Relaxed structures from a DFT study of interstitial C at the (113) twin boundary in C54 TiSi2

They can include metastable forms and reference structures, such as a clean host or a free molecule. Learned potentials proposed many of the starting structures, and made any amorphous part.

A slab (1 C, 96 Si and 48 Ti atoms), relaxed in r2SCAN with the first 20 atoms held:
145
Lattice="9.5151 0 0 3.6002 7.5218 0 0 0 40.75" pbc="T T F"
Si 5.832 3.123 18.405
Si 10.589 3.123 18.405
Si 4.633 6.003 18.535
Si 9.391 6.003 18.535
Ti 3.577 1.875 18.972
Ti 8.335 1.875 18.972
Si 1.158 0.936 19.682
Si 5.915 0.936 19.682
Ti 2.395 4.929 19.682
Ti 7.152 4.929 19.682
Si 4.847 6.037 20.796
Si 9.605 6.037 20.796
Si 2.337 2.722 20.983
Si 7.095 2.722 20.983
Si 7.171 7.128 21.169
Si 11.928 7.128 21.169
Ti 4.743 3.61 21.492
Ti 9.501 3.61 21.492
Ti 1.103 0.764 22.145
Ti 5.861 0.764 22.145
Si 3.621 1.437 6.501
Si 8.378 1.437 6.501
Si 5.986 4.774 6.722
Si 10.745 4.774 6.723
Si 1.207 0.368 7.071
Si 5.964 0.368 7.07
Ti 3.626 3.853 7.303
Ti 8.383 3.853 7.303
Si 5.995 2.652 7.944
Si 10.752 2.652 7.944
Ti 7.216 6.765 7.853
Ti 11.974 6.765 7.853
Si 4.798 5.711 8.593
Si 9.556 5.711 8.592
Si 3.583 1.589 8.893
Si 8.34 1.589 8.893
Si 2.405 4.487 9.41
Si 7.162 4.486 9.41
Ti 1.213 0.486 9.661
Ti 5.97 0.486 9.661
Ti 4.812 3.352 10.214
Ti 9.569 3.352 10.214
Si 7.217 6.82 10.403
Si 11.974 6.82 10.403
Si 2.438 2.229 11.026
Si 7.196 2.229 11.026
Si 4.761 5.723 11.156
Si 9.518 5.723 11.156
Si 4.736 1.112 11.779
Si 9.494 1.112 11.779
Ti 2.407 4.582 11.959
Ti 7.164 4.582 11.959
Ti 5.988 7.486 12.543
Ti 10.746 7.486 12.543
Si 4.803 3.428 12.766
Si 9.56 3.428 12.766
Si 3.641 6.334 13.337
Si 8.399 6.334 13.338
Si 2.361 2.324 13.533
Si 7.119 2.324 13.533
Si 5.946 5.223 14.09
Si 10.703 5.223 14.09
Ti 4.768 1.169 14.316
Ti 9.525 1.169 14.316
Ti 3.588 4.081 14.92
Ti 8.346 4.081 14.92
Si 2.418 0.014 15.095
Si 7.175 0.014 15.095
Si 5.989 2.917 15.717
Si 10.747 2.917 15.717
Si 3.559 6.45 15.858
Si 8.317 6.45 15.858
Si 3.535 1.815 16.439
Si 8.293 1.815 16.439
Ti 5.987 5.264 16.628
Ti 10.745 5.264 16.628
Ti 1.188 0.714 17.243
Ti 5.945 0.714 17.244
Si 3.605 4.074 17.487
Si 8.362 4.074 17.487
Si 7.144 7.067 18.029
Si 11.901 7.067 18.029
Si 2.359 4.873 22.314
Si 7.115 4.874 22.311
Si 3.53 1.902 22.946
Si 8.289 1.901 22.946
Si 4.796 5.929 23.192
Si 9.558 5.93 23.193
Si 5.937 3.078 23.688
Si 10.694 3.078 23.694
Ti 7.149 7.058 23.848
Ti 11.906 7.059 23.851
Ti 3.538 4.166 24.49
Ti 8.294 4.168 24.479
Si 1.136 0.721 24.681
Si 5.898 0.722 24.679
Si 5.935 5.32 25.293
Si 10.69 5.324 25.304
Si 3.586 1.814 25.454
Si 8.346 1.817 25.454
Si 3.605 6.432 26.024
Si 8.367 6.436 26.022
Ti 5.947 2.953 26.237
Ti 10.702 2.958 26.247
Ti 2.357 0.063 26.822
Ti 7.112 0.071 26.829
Si 3.537 4.115 27.03
Si 8.278 4.127 27.004
Si 4.708 1.204 27.608
Si 9.473 1.199 27.615
Si 5.969 5.219 27.769
Si 10.764 5.243 27.786
Si 2.417 2.298 28.405
Si 7.179 2.309 28.393
Ti 3.6 6.365 28.574
Ti 8.353 6.373 28.577
Ti 9.537 3.479 29.072
Ti 4.754 3.457 29.157
Si 7.112 0.01 29.404
Si 5.962 7.501 29.381
Si 7.122 4.566 29.876
Si 2.386 4.598 29.982
Si 4.837 1.069 30.129
Si 9.569 1.114 30.146
Si 4.789 5.728 30.722
Si 9.576 5.772 30.731
Ti 2.481 2.22 31.029
Ti 7.176 2.183 31.011
Si 9.647 3.401 31.452
Ti 7.136 6.784 31.544
Ti 11.975 6.861 31.522
Si 4.926 3.457 31.628
Si 1.182 0.434 32.264
Si 7.449 4.379 32.265
Si 2.14 4.474 32.492
Si 5.118 0.941 32.584
Ti 4.578 5.573 33.251
Ti 9.398 5.739 33.303
Si 7.3 0.716 33.461
Si 3.635 2.937 33.547
Ti 9.078 2.535 33.586
Ti 6.203 3.013 33.893
C 8.041 4.136 34.187
Si 6.911 5.649 34.239
Si 11.764 6.086 34.249

A slab (96 Si and 48 Ti atoms), relaxed in r2SCAN with the first 20 atoms held:
144
Lattice="9.5151 0 0 3.6002 7.5218 0 0 0 40.75" pbc="T T F"
Si 5.832 3.123 18.405
Si 10.589 3.123 18.405
Si 4.633 6.003 18.535
Si 9.391 6.003 18.535
Ti 3.577 1.875 18.972
Ti 8.335 1.875 18.972
Si 1.158 0.936 19.682
Si 5.915 0.936 19.682
Ti 2.395 4.929 19.682
Ti 7.152 4.929 19.682
Si 4.847 6.037 20.796
Si 9.605 6.037 20.796
Si 2.337 2.722 20.983
Si 7.095 2.722 20.983
Si 7.171 7.128 21.169
Si 11.928 7.128 21.169
Ti 4.743 3.61 21.492
Ti 9.501 3.61 21.492
Ti 1.103 0.764 22.145
Ti 5.861 0.764 22.145
Si 3.616 1.437 6.501
Si 8.372 1.437 6.502
Si 5.987 4.774 6.722
Si 10.745 4.774 6.724
Si 1.205 0.367 7.071
Si 5.962 0.368 7.07
Ti 3.627 3.853 7.304
Ti 8.384 3.853 7.304
Si 5.995 2.652 7.944
Si 10.753 2.651 7.944
Ti 7.217 6.765 7.853
Ti 11.974 6.765 7.853
Si 4.799 5.711 8.592
Si 9.556 5.711 8.592
Si 3.583 1.589 8.894
Si 8.341 1.588 8.894
Si 2.405 4.486 9.41
Si 7.162 4.486 9.411
Ti 1.212 0.486 9.661
Ti 5.97 0.486 9.661
Ti 4.812 3.352 10.214
Ti 9.569 3.352 10.214
Si 7.216 6.82 10.404
Si 11.974 6.82 10.404
Si 2.438 2.229 11.026
Si 7.196 2.229 11.026
Si 4.761 5.723 11.156
Si 9.518 5.723 11.156
Si 4.736 1.112 11.779
Si 9.494 1.112 11.779
Ti 2.407 4.582 11.959
Ti 7.164 4.583 11.96
Ti 5.988 7.486 12.543
Ti 10.746 7.487 12.543
Si 4.803 3.428 12.766
Si 9.561 3.428 12.766
Si 3.641 6.334 13.337
Si 8.399 6.334 13.338
Si 2.361 2.324 13.533
Si 7.119 2.324 13.533
Si 5.946 5.223 14.09
Si 10.703 5.223 14.09
Ti 4.767 1.169 14.316
Ti 9.525 1.169 14.316
Ti 3.588 4.081 14.92
Ti 8.346 4.081 14.92
Si 2.418 0.014 15.095
Si 7.175 0.014 15.095
Si 5.989 2.917 15.717
Si 10.747 2.917 15.717
Si 3.559 6.45 15.858
Si 8.317 6.45 15.858
Si 3.535 1.816 16.439
Si 8.293 1.816 16.439
Ti 5.987 5.264 16.628
Ti 10.744 5.264 16.627
Ti 1.188 0.714 17.243
Ti 5.945 0.714 17.244
Si 3.605 4.074 17.487
Si 8.362 4.074 17.487
Si 7.144 7.067 18.029
Si 11.901 7.067 18.028
Si 2.359 4.872 22.314
Si 7.113 4.874 22.311
Si 3.531 1.901 22.945
Si 8.287 1.9 22.945
Si 4.796 5.928 23.194
Si 9.556 5.93 23.192
Si 5.936 3.079 23.688
Si 10.693 3.077 23.694
Ti 7.147 7.058 23.846
Ti 11.907 7.059 23.854
Ti 3.536 4.167 24.49
Ti 8.294 4.167 24.48
Si 1.135 0.719 24.683
Si 5.894 0.723 24.677
Si 5.931 5.321 25.299
Si 10.69 5.323 25.3
Si 3.579 1.813 25.451
Si 8.35 1.818 25.456
Si 3.603 6.435 26.034
Si 8.363 6.434 26.015
Ti 5.943 2.952 26.236
Ti 10.703 2.96 26.249
Ti 2.35 0.062 26.832
Ti 7.113 0.07 26.82
Si 3.542 4.115 27.03
Si 8.281 4.125 27.007
Si 4.702 1.197 27.596
Si 9.462 1.213 27.624
Si 5.978 5.212 27.779
Si 10.758 5.246 27.78
Si 2.421 2.295 28.408
Si 7.183 2.314 28.387
Ti 3.605 6.382 28.59
Ti 8.341 6.365 28.559
Ti 4.761 3.444 29.145
Ti 9.547 3.487 29.086
Si 7.113 0.014 29.383
Si 5.946 7.502 29.395
Si 7.125 4.549 29.927
Si 2.382 4.601 29.954
Si 4.808 1.048 30.096
Si 9.563 1.172 30.219
Si 4.796 5.711 30.73
Si 9.583 5.793 30.677
Ti 2.454 2.215 31.047
Ti 7.12 2.151 30.985
Si 9.729 3.507 31.544
Ti 7.179 6.683 31.497
Ti 11.978 6.862 31.509
Si 4.896 3.461 31.621
Si 1.411 0.268 32.306
Si 7.57 4.214 32.329
Si 2.237 4.509 32.45
Si 4.978 0.937 32.55
Ti 9.178 1.78 33.156
Ti 9.397 5.864 33.203
Ti 4.559 5.521 33.288
Si 7.115 0.547 33.456
Si 3.578 2.864 33.541
Ti 6.119 2.884 33.799
Si 6.997 5.447 34.175
Si 11.751 6.042 34.266

A slab (1 C, 96 Si and 48 Ti atoms), relaxed in r2SCAN with the first 20 atoms held:
145
Lattice="9.5151 0 0 3.6002 7.5218 0 0 0 40.75" pbc="T T F"
Si 5.832 3.123 18.405
Si 10.589 3.123 18.405
Si 4.633 6.003 18.535
Si 9.391 6.003 18.535
Ti 3.577 1.875 18.972
Ti 8.335 1.875 18.972
Si 1.158 0.936 19.682
Si 5.915 0.936 19.682
Ti 2.395 4.929 19.682
Ti 7.152 4.929 19.682
Si 4.847 6.037 20.796
Si 9.605 6.037 20.796
Si 2.337 2.722 20.983
Si 7.095 2.722 20.983
Si 7.171 7.128 21.169
Si 11.928 7.128 21.169
Ti 4.743 3.61 21.492
Ti 9.501 3.61 21.492
Ti 1.103 0.764 22.145
Ti 5.861 0.764 22.145
Si 3.615 1.437 6.5
Si 8.374 1.437 6.5
Si 5.983 4.774 6.723
Si 10.741 4.774 6.722
Si 1.203 0.368 7.07
Si 5.96 0.367 7.07
Ti 3.622 3.852 7.303
Ti 8.38 3.852 7.303
Si 5.991 2.651 7.944
Si 10.748 2.652 7.943
Ti 7.213 6.765 7.853
Ti 11.97 6.765 7.853
Si 4.794 5.711 8.592
Si 9.552 5.711 8.592
Si 3.579 1.588 8.893
Si 8.336 1.589 8.893
Si 2.401 4.487 9.41
Si 7.159 4.486 9.41
Ti 1.209 0.486 9.661
Ti 5.967 0.486 9.661
Ti 4.808 3.352 10.213
Ti 9.566 3.352 10.213
Si 7.213 6.82 10.403
Si 11.971 6.82 10.403
Si 2.434 2.229 11.026
Si 7.192 2.229 11.026
Si 4.757 5.723 11.156
Si 9.515 5.723 11.156
Si 4.733 1.112 11.779
Si 9.491 1.112 11.779
Ti 2.404 4.582 11.959
Ti 7.161 4.582 11.959
Ti 5.985 7.486 12.543
Ti 10.742 7.486 12.543
Si 4.8 3.428 12.765
Si 9.558 3.428 12.765
Si 3.638 6.334 13.337
Si 8.396 6.334 13.337
Si 2.359 2.324 13.533
Si 7.116 2.324 13.533
Si 5.943 5.223 14.09
Si 10.701 5.223 14.09
Ti 4.765 1.169 14.315
Ti 9.523 1.169 14.315
Ti 3.586 4.081 14.92
Ti 8.344 4.081 14.92
Si 2.416 0.014 15.094
Si 7.174 0.014 15.095
Si 5.987 2.917 15.717
Si 10.745 2.917 15.717
Si 3.558 6.45 15.858
Si 8.315 6.45 15.858
Si 3.533 1.816 16.439
Si 8.291 1.816 16.439
Ti 5.986 5.264 16.627
Ti 10.744 5.264 16.627
Ti 1.186 0.714 17.243
Ti 5.944 0.714 17.243
Si 3.604 4.074 17.487
Si 8.361 4.074 17.487
Si 7.143 7.066 18.028
Si 11.901 7.067 18.028
Si 2.361 4.874 22.313
Si 7.116 4.873 22.314
Si 3.534 1.901 22.944
Si 8.288 1.903 22.948
Si 4.803 5.928 23.195
Si 9.554 5.928 23.192
Si 5.938 3.079 23.692
Si 10.694 3.078 23.686
Ti 7.149 7.058 23.848
Ti 11.908 7.059 23.851
Ti 3.538 4.169 24.488
Ti 8.295 4.166 24.488
Si 1.134 0.723 24.678
Si 5.894 0.723 24.682
Si 5.934 5.326 25.31
Si 10.695 5.323 25.292
Si 3.58 1.819 25.444
Si 8.348 1.814 25.46
Si 3.604 6.439 26.03
Si 8.361 6.425 26.02
Ti 5.947 2.957 26.242
Ti 10.701 2.959 26.231
Ti 2.356 0.064 26.818
Ti 7.112 0.065 26.829
Si 3.548 4.121 27.025
Si 8.294 4.116 27.032
Si 4.722 1.195 27.586
Si 9.462 1.22 27.631
Si 6 5.228 27.806
Si 10.724 5.223 27.763
Si 2.41 2.315 28.36
Si 7.163 2.321 28.403
Ti 3.595 6.384 28.58
Ti 8.341 6.368 28.557
Ti 4.758 3.482 29.165
Ti 9.522 3.468 29.169
Si 2.308 0.004 29.368
Si 10.735 7.494 29.382
Si 2.345 4.623 29.891
Si 4.683 1.119 30.044
Si 7.105 4.634 30.018
Si 9.57 1.099 30.183
Si 4.807 5.731 30.74
Si 9.546 5.682 30.677
Ti 2.388 2.267 30.904
Ti 7.172 2.272 30.967
Ti 7.144 6.888 31.541
Ti 11.903 6.885 31.614
Si 9.55 3.477 31.725
Si 4.798 3.348 31.756
Si 5.944 0.366 31.918
Si 2.601 4.427 32.262
Si 1.124 0.557 32.393
Si 7.211 4.426 32.693
Si 3.559 1.687 33.164
Ti 9.523 5.795 33.218
Si 8.585 1.947 33.288
Ti 4.773 5.679 33.262
C 4.715 0.193 33.367
Ti 6.084 2.232 33.617
Ti 1.376 2.862 33.779
Si 7.158 6.331 34.163
Si 11.851 5.495 34.261

A slab (1 C, 96 Si and 48 Ti atoms), relaxed in r2SCAN with the first 20 atoms held:
145
Lattice="9.5151 0 0 3.6002 7.5218 0 0 0 40.75" pbc="T T F"
Si 5.832 3.123 18.405
Si 10.589 3.123 18.405
Si 4.633 6.003 18.535
Si 9.391 6.003 18.535
Ti 3.577 1.875 18.972
Ti 8.335 1.875 18.972
Si 1.158 0.936 19.682
Si 5.915 0.936 19.682
Ti 2.395 4.929 19.682
Ti 7.152 4.929 19.682
Si 4.847 6.037 20.796
Si 9.605 6.037 20.796
Si 2.337 2.722 20.983
Si 7.095 2.722 20.983
Si 7.171 7.128 21.169
Si 11.928 7.128 21.169
Ti 4.743 3.61 21.492
Ti 9.501 3.61 21.492
Ti 1.103 0.764 22.145
Ti 5.861 0.764 22.145
Si 3.619 1.437 6.501
Si 8.377 1.437 6.5
Si 5.986 4.774 6.723
Si 10.744 4.774 6.722
Si 1.206 0.368 7.07
Si 5.963 0.368 7.07
Ti 3.626 3.853 7.303
Ti 8.383 3.853 7.303
Si 5.994 2.652 7.944
Si 10.752 2.652 7.944
Ti 7.216 6.765 7.853
Ti 11.973 6.765 7.853
Si 4.798 5.711 8.592
Si 9.555 5.711 8.592
Si 3.582 1.589 8.893
Si 8.34 1.589 8.893
Si 2.404 4.487 9.41
Si 7.162 4.487 9.41
Ti 1.212 0.486 9.661
Ti 5.97 0.486 9.661
Ti 4.811 3.353 10.214
Ti 9.569 3.353 10.214
Si 7.216 6.82 10.403
Si 11.974 6.82 10.403
Si 2.438 2.23 11.026
Si 7.195 2.23 11.026
Si 4.76 5.723 11.156
Si 9.518 5.723 11.156
Si 4.736 1.112 11.779
Si 9.493 1.112 11.779
Ti 2.406 4.583 11.959
Ti 7.164 4.583 11.959
Ti 5.988 7.487 12.543
Ti 10.745 7.487 12.543
Si 4.802 3.428 12.766
Si 9.56 3.428 12.765
Si 3.64 6.334 13.337
Si 8.398 6.334 13.337
Si 2.361 2.324 13.533
Si 7.119 2.324 13.533
Si 5.945 5.223 14.09
Si 10.703 5.223 14.09
Ti 4.767 1.169 14.316
Ti 9.525 1.169 14.315
Ti 3.588 4.081 14.92
Ti 8.346 4.081 14.92
Si 2.418 0.014 15.095
Si 7.175 0.014 15.095
Si 5.989 2.917 15.717
Si 10.747 2.917 15.717
Si 3.559 6.45 15.858
Si 8.317 6.45 15.858
Si 3.535 1.816 16.439
Si 8.293 1.816 16.439
Ti 5.987 5.264 16.627
Ti 10.744 5.264 16.627
Ti 1.187 0.714 17.243
Ti 5.945 0.714 17.243
Si 3.604 4.074 17.487
Si 8.362 4.074 17.487
Si 7.144 7.067 18.028
Si 11.901 7.067 18.029
Si 2.359 4.873 22.314
Si 7.116 4.874 22.313
Si 3.531 1.903 22.946
Si 8.288 1.902 22.948
Si 4.796 5.93 23.192
Si 9.556 5.928 23.194
Si 5.937 3.078 23.688
Si 10.694 3.078 23.692
Ti 7.149 7.06 23.847
Ti 11.906 7.059 23.852
Ti 3.536 4.168 24.487
Ti 8.296 4.166 24.489
Si 1.135 0.72 24.681
Si 5.894 0.723 24.682
Si 5.938 5.324 25.286
Si 10.692 5.323 25.303
Si 3.586 1.815 25.451
Si 8.347 1.814 25.46
Si 3.601 6.434 26.031
Si 8.358 6.439 26.022
Ti 5.942 2.961 26.233
Ti 10.7 2.954 26.243
Ti 2.354 0.067 26.825
Ti 7.11 0.064 26.828
Si 3.526 4.113 27.02
Si 8.303 4.119 27.023
Si 4.703 1.221 27.614
Si 9.466 1.202 27.63
Si 5.954 5.24 27.755
Si 10.731 5.229 27.788
Si 2.41 2.301 28.402
Si 7.176 2.304 28.368
Ti 3.593 6.368 28.585
Ti 8.343 6.394 28.563
Ti 4.77 3.472 29.126
Ti 9.522 3.459 29.158
Si 7.078 0.005 29.393
Si 5.958 7.508 29.399
Si 7.102 4.611 29.834
Si 2.365 4.573 29.916
Si 4.791 1.098 30.137
Si 9.573 1.081 30.164
Si 4.78 5.722 30.738
Si 9.559 5.707 30.684
Ti 7.149 2.267 30.934
Ti 2.408 2.227 30.982
Si 4.842 3.426 31.628
Ti 7.154 6.893 31.614
Ti 11.884 6.861 31.556
Si 9.517 3.382 31.678
Si 7.327 4.48 32.196
Si 2.436 4.434 32.343
Si 1.076 0.488 32.368
Si 5.783 0.641 32.453
Si 8.36 1.431 33.206
Ti 9.496 5.734 33.213
Ti 4.738 5.561 33.251
Si 3.705 2.608 33.535
C 10.865 7.348 33.467
Ti 6.252 2.903 33.735
Ti 10.669 2.792 33.751
Si 7.088 5.498 34.23
Si 11.842 5.87 34.245

A slab (96 Si and 48 Ti atoms), relaxed in r2SCAN with the first 20 atoms held:
144
Lattice="9.5151 0 0 3.6002 7.5218 0 0 0 40.75" pbc="T T F"
Si 5.832 3.123 18.405
Si 10.589 3.123 18.405
Si 4.633 6.003 18.535
Si 9.391 6.003 18.535
Ti 3.577 1.875 18.972
Ti 8.335 1.875 18.972
Si 1.158 0.936 19.682
Si 5.915 0.936 19.682
Ti 2.395 4.929 19.682
Ti 7.152 4.929 19.682
Si 4.847 6.037 20.796
Si 9.605 6.037 20.796
Si 2.337 2.722 20.983
Si 7.095 2.722 20.983
Si 7.171 7.128 21.169
Si 11.928 7.128 21.169
Ti 4.743 3.61 21.492
Ti 9.501 3.61 21.492
Ti 1.103 0.764 22.145
Ti 5.861 0.764 22.145
Si 3.621 1.437 6.501
Si 8.377 1.437 6.501
Si 5.987 4.774 6.723
Si 10.745 4.774 6.723
Si 1.206 0.367 7.07
Si 5.964 0.368 7.07
Ti 3.627 3.852 7.303
Ti 8.384 3.853 7.304
Si 5.995 2.652 7.944
Si 10.753 2.651 7.944
Ti 7.217 6.765 7.853
Ti 11.974 6.765 7.853
Si 4.798 5.711 8.592
Si 9.556 5.711 8.592
Si 3.583 1.589 8.893
Si 8.341 1.588 8.893
Si 2.405 4.486 9.41
Si 7.162 4.487 9.41
Ti 1.213 0.486 9.661
Ti 5.97 0.486 9.661
Ti 4.812 3.352 10.214
Ti 9.569 3.352 10.214
Si 7.217 6.82 10.403
Si 11.974 6.82 10.403
Si 2.438 2.229 11.026
Si 7.196 2.229 11.026
Si 4.761 5.723 11.156
Si 9.518 5.723 11.156
Si 4.736 1.112 11.779
Si 9.494 1.112 11.779
Ti 2.407 4.582 11.959
Ti 7.164 4.583 11.959
Ti 5.988 7.486 12.543
Ti 10.745 7.487 12.543
Si 4.803 3.428 12.765
Si 9.56 3.428 12.765
Si 3.641 6.334 13.337
Si 8.399 6.334 13.337
Si 2.361 2.324 13.533
Si 7.119 2.324 13.533
Si 5.946 5.223 14.09
Si 10.703 5.223 14.09
Ti 4.767 1.169 14.316
Ti 9.525 1.169 14.316
Ti 3.588 4.081 14.92
Ti 8.346 4.081 14.92
Si 2.418 0.014 15.095
Si 7.175 0.014 15.095
Si 5.989 2.917 15.717
Si 10.747 2.917 15.717
Si 8.317 6.45 15.858
Si 3.559 6.45 15.858
Si 3.535 1.816 16.439
Si 8.293 1.816 16.439
Ti 5.987 5.264 16.627
Ti 10.744 5.264 16.627
Ti 1.187 0.714 17.243
Ti 5.945 0.714 17.243
Si 3.605 4.074 17.487
Si 8.362 4.074 17.487
Si 7.143 7.067 18.029
Si 11.901 7.067 18.028
Si 2.359 4.872 22.315
Si 7.116 4.874 22.312
Si 8.29 1.901 22.946
Si 3.531 1.903 22.95
Si 4.797 5.928 23.192
Si 9.559 5.928 23.194
Si 5.938 3.077 23.687
Si 10.694 3.077 23.692
Ti 7.149 7.058 23.846
Ti 11.907 7.058 23.852
Ti 3.537 4.166 24.489
Ti 8.296 4.168 24.486
Si 1.14 0.72 24.682
Si 5.89 0.724 24.678
Si 5.938 5.322 25.292
Si 10.689 5.323 25.31
Si 3.591 1.814 25.461
Si 8.345 1.819 25.453
Si 3.606 6.43 26.027
Si 8.361 6.438 26.024
Ti 5.944 2.956 26.232
Ti 10.705 2.954 26.244
Ti 2.359 0.068 26.833
Ti 7.111 0.063 26.812
Si 3.526 4.113 27.03
Si 8.308 4.119 27.017
Si 4.706 1.217 27.638
Si 9.474 1.202 27.612
Si 5.957 5.236 27.763
Si 10.756 5.228 27.803
Si 2.405 2.309 28.415
Si 7.176 2.307 28.357
Ti 3.592 6.369 28.574
Ti 8.344 6.383 28.572
Ti 4.766 3.464 29.142
Ti 9.521 3.469 29.154
Si 7.078 0.004 29.349
Si 5.972 7.499 29.409
Si 7.109 4.604 29.844
Si 2.372 4.603 29.992
Si 9.572 1.105 30.117
Si 4.799 1.088 30.208
Si 4.782 5.702 30.729
Si 9.559 5.735 30.723
Ti 7.173 2.244 30.914
Ti 2.42 2.261 31.002
Ti 11.925 6.86 31.44
Si 4.888 3.396 31.625
Ti 7.132 6.885 31.623
Si 9.527 3.379 31.688
Si 7.316 4.464 32.204
Si 1.104 0.467 32.267
Si 5.993 0.502 32.379
Si 2.305 4.589 32.572
Si 8.439 1.377 33.137
Ti 4.703 5.599 33.254
Ti 9.463 5.64 33.268
Si 3.695 2.867 33.577
Ti 10.693 2.636 33.687
Ti 6.256 2.855 33.729
Si 11.737 6.564 34.039
Si 7.051 5.492 34.232

A slab (1 C, 96 Si and 48 Ti atoms), relaxed in r2SCAN with the first 20 atoms held:
145
Lattice="9.5151 0 0 3.6002 7.5218 0 0 0 40.75" pbc="T T F"
Si 5.832 3.123 18.405
Si 10.589 3.123 18.405
Si 4.633 6.003 18.535
Si 9.391 6.003 18.535
Ti 3.577 1.875 18.972
Ti 8.335 1.875 18.972
Si 1.158 0.936 19.682
Si 5.915 0.936 19.682
Ti 2.395 4.929 19.682
Ti 7.152 4.929 19.682
Si 4.847 6.037 20.796
Si 9.605 6.037 20.796
Si 2.337 2.722 20.983
Si 7.095 2.722 20.983
Si 7.171 7.128 21.169
Si 11.928 7.128 21.169
Ti 4.743 3.61 21.492
Ti 9.501 3.61 21.492
Ti 1.103 0.764 22.145
Ti 5.861 0.764 22.145
Si 3.617 1.437 6.501
Si 8.375 1.437 6.501
Si 5.987 4.774 6.723
Si 10.744 4.774 6.723
Si 1.205 0.368 7.071
Si 5.962 0.368 7.07
Ti 3.626 3.853 7.304
Ti 8.383 3.853 7.304
Si 5.995 2.652 7.944
Si 10.752 2.652 7.944
Ti 7.215 6.765 7.854
Ti 11.973 6.765 7.853
Si 4.797 5.711 8.592
Si 9.555 5.711 8.592
Si 3.583 1.589 8.893
Si 8.34 1.589 8.893
Si 2.404 4.487 9.41
Si 7.162 4.487 9.41
Ti 1.212 0.486 9.661
Ti 5.97 0.486 9.661
Ti 4.811 3.352 10.214
Ti 9.569 3.352 10.214
Si 7.216 6.82 10.404
Si 11.974 6.82 10.404
Si 2.438 2.229 11.026
Si 7.195 2.229 11.026
Si 4.76 5.723 11.156
Si 9.518 5.723 11.156
Si 4.736 1.112 11.779
Si 9.494 1.112 11.779
Ti 2.406 4.583 11.959
Ti 7.164 4.582 11.96
Ti 5.988 7.487 12.543
Ti 10.745 7.487 12.543
Si 4.803 3.428 12.766
Si 9.56 3.428 12.766
Si 3.641 6.334 13.337
Si 8.398 6.334 13.337
Si 2.361 2.324 13.533
Si 7.119 2.324 13.533
Si 5.945 5.223 14.09
Si 10.703 5.223 14.09
Ti 4.767 1.169 14.316
Ti 9.525 1.169 14.316
Ti 3.588 4.081 14.92
Ti 8.346 4.081 14.92
Si 2.418 0.014 15.095
Si 7.175 0.014 15.095
Si 5.989 2.917 15.717
Si 10.747 2.917 15.717
Si 3.559 6.45 15.858
Si 8.317 6.45 15.858
Si 3.535 1.816 16.439
Si 8.292 1.816 16.439
Ti 5.987 5.264 16.628
Ti 10.744 5.264 16.627
Ti 1.187 0.714 17.244
Ti 5.945 0.714 17.243
Si 3.604 4.074 17.487
Si 8.362 4.074 17.487
Si 7.144 7.067 18.029
Si 11.901 7.067 18.028
Si 2.359 4.874 22.313
Si 7.118 4.873 22.313
Si 3.531 1.902 22.947
Si 8.288 1.901 22.944
Si 4.797 5.929 23.193
Si 9.555 5.93 23.193
Si 5.936 3.078 23.69
Si 10.695 3.078 23.689
Ti 11.907 7.059 23.848
Ti 7.15 7.059 23.851
Ti 3.539 4.166 24.487
Ti 8.294 4.168 24.487
Si 1.136 0.723 24.682
Si 5.894 0.723 24.68
Si 5.935 5.321 25.296
Si 10.694 5.322 25.294
Si 8.343 1.816 25.448
Si 3.591 1.816 25.46
Si 3.605 6.434 26.022
Si 8.361 6.437 26.028
Ti 5.946 2.956 26.24
Ti 10.704 2.957 26.236
Ti 2.354 0.068 26.831
Ti 7.111 0.067 26.823
Si 3.538 4.114 27.026
Si 8.297 4.114 27.02
Si 4.707 1.215 27.628
Si 9.462 1.209 27.6
Si 5.963 5.236 27.77
Si 10.73 5.23 27.766
Si 2.417 2.306 28.394
Si 7.173 2.298 28.397
Ti 3.585 6.373 28.564
Ti 8.357 6.377 28.576
Ti 9.524 3.467 29.139
Ti 4.776 3.469 29.157
Si 5.938 7.509 29.391
Si 10.704 7.506 29.386
Si 7.14 4.569 29.848
Si 2.342 4.592 29.89
Si 9.553 1.077 30.096
Si 4.832 1.089 30.164
Si 4.795 5.72 30.698
Si 9.537 5.723 30.732
Ti 2.369 2.188 30.985
Ti 7.186 2.244 30.995
Ti 11.89 6.812 31.547
Si 9.607 3.445 31.648
Ti 7.141 6.934 31.583
Si 4.778 3.354 31.657
Si 7.134 4.504 32.233
Si 2.616 4.425 32.271
Si 5.907 0.492 32.382
Si 0.444 0.9 32.492
C 2.261 0.645 32.871
Si 3.823 1.584 33.235
Ti 4.861 5.99 33.2
Ti 9.566 5.549 33.262
Ti 1.506 2.768 33.726
Ti 5.945 2.874 33.76
Si 8.46 2.945 33.793
Si 11.953 5.601 34.207
Si 7.205 5.204 34.432
